Relaxed structures from a DFT study of the reaction Ru(cymene)(tmm)* → Ru(cymene)* + tmm* on Ru(0001) precovered with 10.1 H per nm²

They can include metastable forms and reference structures, such as a clean host or a free molecule. Learned potentials proposed many of the starting structures, and made any amorphous part.

A slab (H16Ru100), relaxed in rev-vdW-DF2 with the first 50 atoms held:
116
Lattice="13.5531 0 0 -6.7765 11.7373 0 0 0 27.5" pbc="T T F"
Ru 0 1.565 6
Ru 2.711 1.565 6
Ru 5.421 1.565 6
Ru 8.132 1.565 6
Ru 10.842 1.565 6
Ru -1.355 3.912 6
Ru 1.355 3.912 6
Ru 4.066 3.912 6
Ru 6.777 3.912 6
Ru 9.487 3.912 6
Ru -2.711 6.26 6
Ru 0 6.26 6
Ru 2.711 6.26 6
Ru 5.421 6.26 6
Ru 8.132 6.26 6
Ru -4.066 8.607 6
Ru -1.355 8.607 6
Ru 1.355 8.607 6
Ru 4.066 8.607 6
Ru 6.776 8.607 6
Ru -5.421 10.955 6
Ru -2.711 10.955 6
Ru 0 10.955 6
Ru 2.711 10.955 6
Ru 5.421 10.955 6
Ru 1.355 0.782 8.138
Ru 4.066 0.782 8.138
Ru 6.777 0.782 8.138
Ru 9.487 0.782 8.138
Ru 12.198 0.782 8.138
Ru 0 3.13 8.138
Ru 2.711 3.13 8.138
Ru 5.421 3.13 8.138
Ru 8.132 3.13 8.138
Ru 10.843 3.13 8.138
Ru -1.355 5.477 8.138
Ru 1.355 5.477 8.138
Ru 4.066 5.477 8.138
Ru 6.777 5.477 8.138
Ru 9.487 5.477 8.138
Ru -2.711 7.825 8.138
Ru 0 7.825 8.138
Ru 2.711 7.825 8.138
Ru 5.421 7.825 8.138
Ru 8.132 7.825 8.138
Ru -4.066 10.172 8.138
Ru -1.355 10.172 8.138
Ru 1.355 10.172 8.138
Ru 4.066 10.172 8.138
Ru 6.777 10.172 8.138
Ru -0.005 1.562 10.25
Ru 2.71 1.564 10.264
Ru 5.426 1.563 10.267
Ru 8.137 1.561 10.257
Ru 10.844 1.563 10.27
Ru -1.353 3.909 10.266
Ru 1.354 3.913 10.264
Ru 4.068 3.913 10.271
Ru 6.781 3.91 10.269
Ru 9.493 3.91 10.256
Ru -2.709 6.261 10.256
Ru -0.002 6.259 10.269
Ru 2.71 6.26 10.268
Ru 5.424 6.259 10.271
Ru 8.134 6.257 10.268
Ru -4.066 8.608 10.262
Ru -1.354 8.608 10.259
Ru 1.354 8.609 10.265
Ru 4.065 8.608 10.258
Ru 6.778 8.61 10.264
Ru -5.424 10.958 10.272
Ru -2.71 10.953 10.264
Ru 0.003 10.952 10.261
Ru 2.717 10.957 10.261
Ru 5.415 10.958 10.261
Ru 1.326 0.806 12.342
Ru 9.498 0.774 12.326
Ru 12.197 0.781 12.323
Ru -0.008 3.099 12.341
Ru 10.846 3.122 12.328
Ru 1.391 10.193 12.346
Ru 4.067 10.177 12.323
Ru 6.744 10.193 12.344
Ru 4.047 0.796 12.392
Ru 6.811 0.777 12.363
Ru 2.692 3.119 12.362
Ru 5.427 3.131 12.392
Ru 8.169 3.108 12.362
Ru -1.378 5.445 12.368
Ru 9.509 5.448 12.364
Ru 1.357 5.454 12.391
Ru 4.07 5.476 12.393
Ru 6.776 5.474 12.393
Ru -2.71 7.805 12.386
Ru 0.024 7.834 12.392
Ru 8.111 7.835 12.393
Ru 2.724 7.854 12.361
Ru 5.408 7.856 12.362
Ru -4.088 10.183 12.394
Ru -1.337 10.185 12.39
H 2.683 0.01 13.422
H 4.048 2.333 13.433
H 6.829 2.322 13.421
H -0.035 4.654 13.418
H 2.689 4.684 13.434
H 5.425 4.695 13.442
H 8.181 4.666 13.42
H -4.053 7.032 13.411
H -1.367 7.032 13.41
H 1.354 7.061 13.419
H 4.065 7.099 13.428
H 6.774 7.068 13.426
H -2.711 9.389 13.403
H 0.021 9.405 13.422
H 8.106 9.405 13.426
H -1.341 11.731 13.415
